Relaxed structures from a DFT study of RuF3 adsorbed on Al-terminated RuAl(100) precovered with 11.2 F per nm²

They can include metastable forms and reference structures, such as a clean host or a free molecule. Learned potentials proposed many of the starting structures, and made any amorphous part.

A slab (Al48F15Ru37), relaxed in rev-vdW-DF2 with the first 48 atoms held:
100
Lattice="10.7907 0 0 -4.1503 9.9606 0 0 0 25" pbc="T T F"
Al 0 0 6
Al 4.15 0.83 6
Al 8.3 1.66 6
Al 1.66 2.49 6
Al 5.81 3.32 6
Al -0.83 4.15 6
Al 3.32 4.98 6
Al 7.471 5.81 6
Al 0.83 6.64 6
Al 4.98 7.471 6
Al -1.66 8.3 6
Al 2.49 9.131 6
Ru 2.075 0.415 7.496
Ru 6.225 1.245 7.496
Ru -0.415 2.075 7.496
Ru 3.735 2.905 7.496
Ru 7.886 3.735 7.496
Ru 1.245 4.565 7.496
Ru 5.395 5.395 7.496
Ru -1.245 6.225 7.496
Ru 2.905 7.056 7.496
Ru 7.055 7.886 7.496
Ru 0.415 8.716 7.496
Ru 4.565 9.546 7.496
Al 0 0 8.993
Al 4.15 0.83 8.993
Al 8.3 1.66 8.993
Al 1.66 2.49 8.993
Al 5.81 3.32 8.993
Al -0.83 4.15 8.993
Al 3.32 4.98 8.993
Al 7.471 5.81 8.993
Al 0.83 6.64 8.993
Al 4.98 7.471 8.993
Al -1.66 8.3 8.993
Al 2.49 9.131 8.993
Ru 2.075 0.415 10.489
Ru 6.225 1.245 10.489
Ru -0.415 2.075 10.489
Ru 3.735 2.905 10.489
Ru 7.886 3.735 10.489
Ru 1.245 4.565 10.489
Ru 5.395 5.395 10.489
Ru -1.245 6.225 10.489
Ru 2.905 7.056 10.489
Ru 7.055 7.886 10.489
Ru 0.415 8.716 10.489
Ru 4.565 9.546 10.489
Al 4.979 7.464 11.894
Al -4.115 9.959 11.947
Al 4.167 0.871 11.989
Al 8.311 1.614 11.989
Al 1.654 2.504 11.973
Al 5.774 3.313 12.013
Al -0.821 4.112 11.982
Al 3.294 4.973 11.95
Al 7.426 5.797 11.98
Al 0.838 6.65 11.996
Al -1.674 8.334 12.015
Al 2.546 9.16 11.996
Ru 7.886 3.726 13.428
Ru -1.306 6.217 13.425
Ru 0.479 8.736 13.445
Ru 2.059 0.483 13.494
Ru 6.255 1.246 13.517
Ru -0.381 2.01 13.521
Ru 3.671 2.988 13.54
Ru 1.226 4.571 13.472
Ru 5.296 5.469 13.484
Ru 2.993 7.048 13.47
Ru 6.962 7.843 13.502
Ru 4.748 9.419 13.528
Al 4.1 0.855 14.86
Al 8.35 1.628 14.863
Al 5.802 3.245 14.98
Al -0.933 4.194 14.991
Al 0.771 6.697 14.956
Al -1.54 8.261 14.951
Al 2.567 9.154 15.014
Al 7.367 5.573 15.234
Al 1.434 2.663 15.343
Al 3.074 5.038 15.298
Al -3.798 9.931 15.375
Al 4.989 7.57 15.677
F -0.364 7.484 16.191
F 0.111 3.629 16.332
F 6.395 4.325 16.294
F -1.97 5.136 16.257
F 4.275 5.935 16.325
F 1.752 5.977 16.287
F 6.572 6.822 16.317
F -2.533 8.867 16.302
Ru 6.14 1.171 16.422
F 2.702 3.557 16.37
F 3.438 8.267 16.398
F 5.739 9.158 16.427
F 0.961 1.308 16.479
F 4.094 0.716 16.618
F 8.19 1.681 16.61
F 6.151 1.202 18.299

A slab (Al48F15Ru37), relaxed in rev-vdW-DF2 with the first 48 atoms held:
100
Lattice="10.7907 0 0 -4.1503 9.9606 0 0 0 25" pbc="T T F"
Al 0 0 6
Al 4.15 0.83 6
Al 8.3 1.66 6
Al 1.66 2.49 6
Al 5.81 3.32 6
Al -0.83 4.15 6
Al 3.32 4.98 6
Al 7.471 5.81 6
Al 0.83 6.64 6
Al 4.98 7.471 6
Al -1.66 8.3 6
Al 2.49 9.131 6
Ru 2.075 0.415 7.496
Ru 6.225 1.245 7.496
Ru -0.415 2.075 7.496
Ru 3.735 2.905 7.496
Ru 7.886 3.735 7.496
Ru 1.245 4.565 7.496
Ru 5.395 5.395 7.496
Ru -1.245 6.225 7.496
Ru 2.905 7.056 7.496
Ru 7.055 7.886 7.496
Ru 0.415 8.716 7.496
Ru 4.565 9.546 7.496
Al 0 0 8.993
Al 4.15 0.83 8.993
Al 8.3 1.66 8.993
Al 1.66 2.49 8.993
Al 5.81 3.32 8.993
Al -0.83 4.15 8.993
Al 3.32 4.98 8.993
Al 7.471 5.81 8.993
Al 0.83 6.64 8.993
Al 4.98 7.471 8.993
Al -1.66 8.3 8.993
Al 2.49 9.131 8.993
Ru 2.075 0.415 10.489
Ru 6.225 1.245 10.489
Ru -0.415 2.075 10.489
Ru 3.735 2.905 10.489
Ru 7.886 3.735 10.489
Ru 1.245 4.565 10.489
Ru 5.395 5.395 10.489
Ru -1.245 6.225 10.489
Ru 2.905 7.056 10.489
Ru 7.055 7.886 10.489
Ru 0.415 8.716 10.489
Ru 4.565 9.546 10.489
Al 4.207 0.869 11.92
Al 8.303 1.652 11.93
Al -0.847 4.127 11.94
Al -1.641 8.264 11.937
Al 1.652 2.48 11.983
Al 5.819 3.334 12.005
Al 3.298 5.038 12.009
Al 7.442 5.743 11.99
Al 0.857 6.713 12.021
Al 4.947 7.463 11.979
Al 2.445 9.108 11.972
Al -4.132 9.943 12.003
Ru 3.736 2.87 13.435
Ru 1.133 4.598 13.445
Ru -1.258 6.172 13.436
Ru 7.118 7.837 13.431
Ru 4.483 9.572 13.432
Ru 2.239 0.349 13.455
Ru 6.305 1.216 13.52
Ru -0.428 2.054 13.467
Ru 7.929 3.634 13.491
Ru 5.387 5.435 13.529
Ru 0.324 8.886 13.534
Ru 2.85 7.186 13.691
Al 3.276 4.844 14.749
Al 5.13 7.581 14.829
Al -4.026 9.933 14.91
Al 1.619 2.512 14.963
Al 5.875 3.434 15.013
Al 0.659 6.693 15.029
Al 7.625 5.609 15.203
Al 8.509 1.374 15.291
Al -0.85 3.806 15.293
Al -1.917 8.119 15.29
Al 4.127 1.34 15.37
Al 2.155 9.252 15.538
F -1.539 5.123 16.245
F -0.486 7.621 16.247
F -2.709 9.458 16.219
F 9.834 0.4 16.28
F 2.653 1.813 16.342
F 0.599 3.313 16.308
F 6.616 4.574 16.311
Ru 3.327 6.64 16.308
F 7.764 7.009 16.332
F 4.738 0.021 16.362
F 7.288 0.599 16.379
F 5.154 2.522 16.394
F 8.844 2.723 16.402
F 1.381 5.924 16.483
F 5.112 7.579 16.616
F 2.26 8.323 17.061

A slab (Al48F15Ru37), relaxed in rev-vdW-DF2 with the first 48 atoms held:
100
Lattice="10.7907 0 0 -4.1503 9.9606 0 0 0 25" pbc="T T F"
Al 0 0 6
Al 4.15 0.83 6
Al 8.3 1.66 6
Al 1.66 2.49 6
Al 5.81 3.32 6
Al -0.83 4.15 6
Al 3.32 4.98 6
Al 7.471 5.81 6
Al 0.83 6.64 6
Al 4.98 7.471 6
Al -1.66 8.3 6
Al 2.49 9.131 6
Ru 2.075 0.415 7.496
Ru 6.225 1.245 7.496
Ru -0.415 2.075 7.496
Ru 3.735 2.905 7.496
Ru 7.886 3.735 7.496
Ru 1.245 4.565 7.496
Ru 5.395 5.395 7.496
Ru -1.245 6.225 7.496
Ru 2.905 7.056 7.496
Ru 7.055 7.886 7.496
Ru 0.415 8.716 7.496
Ru 4.565 9.546 7.496
Al 0 0 8.993
Al 4.15 0.83 8.993
Al 8.3 1.66 8.993
Al 1.66 2.49 8.993
Al 5.81 3.32 8.993
Al -0.83 4.15 8.993
Al 3.32 4.98 8.993
Al 7.471 5.81 8.993
Al 0.83 6.64 8.993
Al 4.98 7.471 8.993
Al -1.66 8.3 8.993
Al 2.49 9.131 8.993
Ru 2.075 0.415 10.489
Ru 6.225 1.245 10.489
Ru -0.415 2.075 10.489
Ru 3.735 2.905 10.489
Ru 7.886 3.735 10.489
Ru 1.245 4.565 10.489
Ru 5.395 5.395 10.489
Ru -1.245 6.225 10.489
Ru 2.905 7.056 10.489
Ru 7.055 7.886 10.489
Ru 0.415 8.716 10.489
Ru 4.565 9.546 10.489
Al 4.163 0.866 11.939
Al 2.492 9.105 11.922
Al 8.29 1.611 11.979
Al 1.633 2.53 11.98
Al 5.806 3.278 12
Al -0.829 4.133 11.953
Al 3.281 5.055 12.013
Al 7.458 5.751 11.951
Al 0.851 6.731 12.034
Al 4.955 7.425 11.97
Al -1.583 8.32 12.005
Al -4.144 9.949 12
Ru 2.139 0.463 13.443
Ru 7.912 3.654 13.446
Ru -1.297 6.179 13.45
Ru 7.109 7.824 13.403
Ru 4.535 9.453 13.432
Ru 6.238 1.132 13.536
Ru -0.444 2.058 13.463
Ru 3.693 2.929 13.452
Ru 1.147 4.648 13.484
Ru 5.427 5.38 13.458
Ru 0.551 8.934 13.624
Ru 2.891 7.239 13.758
Al 3.347 4.951 14.798
Al 5.813 3.298 14.946
Al -4.049 9.91 14.913
Al 1.532 2.599 14.988
Al -1.706 8.388 14.962
Al 0.501 6.742 15.084
Al 5.304 7.331 15.077
Al 8.419 1.35 15.22
Al 7.496 5.569 15.208
Al 3.916 1.236 15.342
Al -0.973 3.892 15.268
Al 1.796 9.287 16.001
F 9.786 0.455 16.237
F 6.589 4.303 16.247
Ru 2.875 6.941 16.222
F -2.838 9.212 16.179
F 4.99 2.435 16.309
F 8.745 2.731 16.316
F 0.452 3.399 16.301
F -1.793 5.199 16.27
F 6.688 6.781 16.277
F -0.742 7.604 16.272
F 7.189 0.578 16.378
F 2.468 1.823 16.353
F 4.56 8.037 16.537
F 1.125 5.923 16.558
F 4.442 0.1 16.659
F 2.024 8.435 17.544

A slab (Al48F12Ru36), relaxed in rev-vdW-DF2 with the first 48 atoms held:
96
Lattice="10.7907 0 0 -4.1503 9.9606 0 0 0 25" pbc="T T F"
Al 0 0 6
Al 4.15 0.83 6
Al 8.3 1.66 6
Al 1.66 2.49 6
Al 5.81 3.32 6
Al -0.83 4.15 6
Al 3.32 4.98 6
Al 7.471 5.81 6
Al 0.83 6.64 6
Al 4.98 7.471 6
Al -1.66 8.3 6
Al 2.49 9.131 6
Ru 2.075 0.415 7.496
Ru 6.225 1.245 7.496
Ru -0.415 2.075 7.496
Ru 3.735 2.905 7.496
Ru 7.886 3.735 7.496
Ru 1.245 4.565 7.496
Ru 5.395 5.395 7.496
Ru -1.245 6.225 7.496
Ru 2.905 7.056 7.496
Ru 7.055 7.886 7.496
Ru 0.415 8.716 7.496
Ru 4.565 9.546 7.496
Al 0 0 8.993
Al 4.15 0.83 8.993
Al 8.3 1.66 8.993
Al 1.66 2.49 8.993
Al 5.81 3.32 8.993
Al -0.83 4.15 8.993
Al 3.32 4.98 8.993
Al 7.471 5.81 8.993
Al 0.83 6.64 8.993
Al 4.98 7.471 8.993
Al -1.66 8.3 8.993
Al 2.49 9.131 8.993
Ru 2.075 0.415 10.489
Ru 6.225 1.245 10.489
Ru -0.415 2.075 10.489
Ru 3.735 2.905 10.489
Ru 7.886 3.735 10.489
Ru 1.245 4.565 10.489
Ru 5.395 5.395 10.489
Ru -1.245 6.225 10.489
Ru 2.905 7.056 10.489
Ru 7.055 7.886 10.489
Ru 0.415 8.716 10.489
Ru 4.565 9.546 10.489
Al 0.038 0.026 11.941
Al 3.296 4.946 11.929
Al 4.988 7.47 11.893
Al 4.148 0.855 11.976
Al 8.311 1.633 11.971
Al 1.649 2.494 11.982
Al 5.765 3.326 12.011
Al -0.837 4.112 11.995
Al 7.425 5.81 11.998
Al 0.857 6.652 11.989
Al -1.669 8.336 12.011
Al 2.543 9.123 11.992
Ru -1.26 6.223 13.425
Ru 2.051 0.469 13.527
Ru 6.242 1.227 13.521
Ru -0.381 2.033 13.533
Ru 3.65 2.976 13.549
Ru 7.847 3.735 13.457
Ru 1.228 4.571 13.481
Ru 5.253 5.482 13.534
Ru 3.035 6.952 13.489
Ru 6.984 7.919 13.483
Ru 0.467 8.716 13.473
Ru 4.754 9.436 13.53
Al 4.149 0.847 14.744
Al 8.322 1.629 14.728
Al 2.576 9.084 14.827
Al 5.788 3.324 14.919
Al -0.99 4.212 15.012
Al 7.455 5.79 14.988
Al 0.76 6.698 14.981
Al -1.548 8.256 14.977
Al 1.394 2.652 15.341
Al 3.083 5.039 15.376
Al -3.85 9.891 15.376
Al 4.924 7.534 15.666
F 8.606 5.033 16.236
F -0.388 7.474 16.238
F 0.053 3.646 16.349
F 1.692 5.942 16.319
F 6.5 6.659 16.281
F -2.555 8.854 16.334
F 2.652 3.535 16.395
F 3.298 8.48 16.365
F 0.884 1.293 16.486
F 4.158 6.04 16.486
F 5.718 9.052 16.47
F 5.79 3.352 16.608
